Relaxed structures from a DFT study of Mg on Ni's site in NiAl (Pm-3m)

They can include metastable forms and reference structures, such as a clean host or a free molecule. Learned potentials proposed many of the starting structures, and made any amorphous part.

A periodic cell (Al64MgNi63), relaxed in PBEsol:
128
Lattice="11.4477 0 0 0 11.4477 0 0 0 11.4477" pbc="T T T"
Mg 0 0 -0.001
Ni 2.82 0 -0.001
Ni 5.724 0 -0.001
Ni 8.629 0 -0.001
Ni 0 2.819 -0.001
Ni 2.874 2.874 -0.001
Ni 5.724 2.863 -0.001
Ni 8.574 2.874 -0.001
Ni 0 5.724 -0.001
Ni 2.864 5.724 -0.001
Ni 5.724 5.724 -0.001
Ni 8.585 5.724 -0.001
Ni 0 8.628 -0.001
Ni 2.874 8.574 -0.001
Ni 5.724 8.584 -0.001
Ni 8.575 8.574 -0.001
Al 4.3 1.43 1.43
Al 7.149 1.43 1.43
Al 1.431 4.3 1.43
Al 4.297 4.296 1.43
Al 7.152 4.296 1.43
Al 10.018 4.3 1.43
Al 1.431 7.148 1.43
Al 10.018 7.148 1.43
Al 4.297 7.151 1.43
Al 7.152 7.151 1.43
Al 4.3 10.017 1.43
Al 7.149 10.017 1.43
Al 1.506 1.506 1.505
Al 9.942 1.506 1.505
Al 1.506 9.942 1.505
Al 9.942 9.942 1.505
Ni 0 0 2.819
Ni 2.874 0 2.873
Ni 5.724 0 2.863
Ni 8.575 0 2.873
Ni 0.001 2.874 2.873
Ni 2.895 2.894 2.893
Ni 5.724 2.867 2.866
Ni 8.554 2.894 2.894
Ni 0.001 5.724 2.863
Ni 2.867 5.724 2.866
Ni 5.724 5.724 2.858
Ni 8.581 5.724 2.866
Ni 0.001 8.574 2.873
Ni 2.895 8.553 2.894
Ni 5.724 8.581 2.866
Ni 8.554 8.553 2.894
Al 1.431 1.43 4.299
Al 4.297 1.43 4.296
Al 7.152 1.43 4.296
Al 10.018 1.43 4.299
Al 1.431 4.296 4.296
Al 4.303 4.302 4.301
Al 7.146 4.302 4.301
Al 10.018 4.296 4.296
Al 4.303 7.146 4.301
Al 7.146 7.146 4.301
Al 1.431 7.151 4.296
Al 10.018 7.151 4.296
Al 1.431 10.017 4.299
Al 4.297 10.017 4.296
Al 7.152 10.017 4.296
Al 10.018 10.017 4.299
Ni 0 0 5.723
Ni 2.864 0 5.723
Ni 5.724 0 5.723
Ni 8.585 0 5.723
Ni 0 2.863 5.723
Ni 2.867 2.867 5.723
Ni 5.724 2.859 5.723
Ni 8.582 2.867 5.723
Ni 0.001 5.724 5.723
Ni 2.859 5.724 5.723
Ni 5.724 5.724 5.723
Ni 8.589 5.724 5.723
Ni 0.001 8.584 5.723
Ni 2.867 8.581 5.723
Ni 5.724 8.589 5.723
Ni 8.581 8.581 5.723
Al 1.431 1.43 7.147
Al 10.018 1.43 7.147
Al 4.303 4.302 7.145
Al 7.146 4.302 7.145
Al 4.303 7.146 7.145
Al 7.146 7.146 7.145
Al 1.431 10.017 7.147
Al 10.018 10.017 7.147
Al 4.297 1.43 7.15
Al 7.152 1.43 7.15
Al 1.431 4.296 7.15
Al 10.018 4.296 7.15
Al 1.431 7.151 7.15
Al 10.018 7.151 7.15
Al 4.297 10.017 7.15
Al 7.152 10.017 7.15
Ni 0 0 8.627
Ni 2.874 0 8.573
Ni 5.724 0 8.583
Ni 8.575 0 8.573
Ni 0.001 2.874 8.573
Ni 2.895 2.894 8.552
Ni 5.724 2.867 8.58
Ni 8.554 2.894 8.552
Ni 0.001 5.724 8.583
Ni 2.867 5.724 8.58
Ni 5.724 5.724 8.588
Ni 8.581 5.724 8.58
Ni 0.001 8.574 8.573
Ni 2.895 8.553 8.552
Ni 5.724 8.581 8.58
Ni 8.554 8.553 8.552
Al 1.506 1.506 9.941
Al 9.942 1.506 9.941
Al 1.506 9.942 9.941
Al 9.942 9.942 9.941
Al 4.3 1.43 10.016
Al 7.149 1.43 10.016
Al 1.431 4.3 10.016
Al 4.297 4.296 10.016
Al 7.152 4.296 10.016
Al 10.018 4.3 10.016
Al 1.431 7.148 10.016
Al 10.018 7.148 10.016
Al 4.297 7.151 10.016
Al 7.152 7.151 10.016
Al 4.3 10.017 10.016
Al 7.149 10.017 10.016
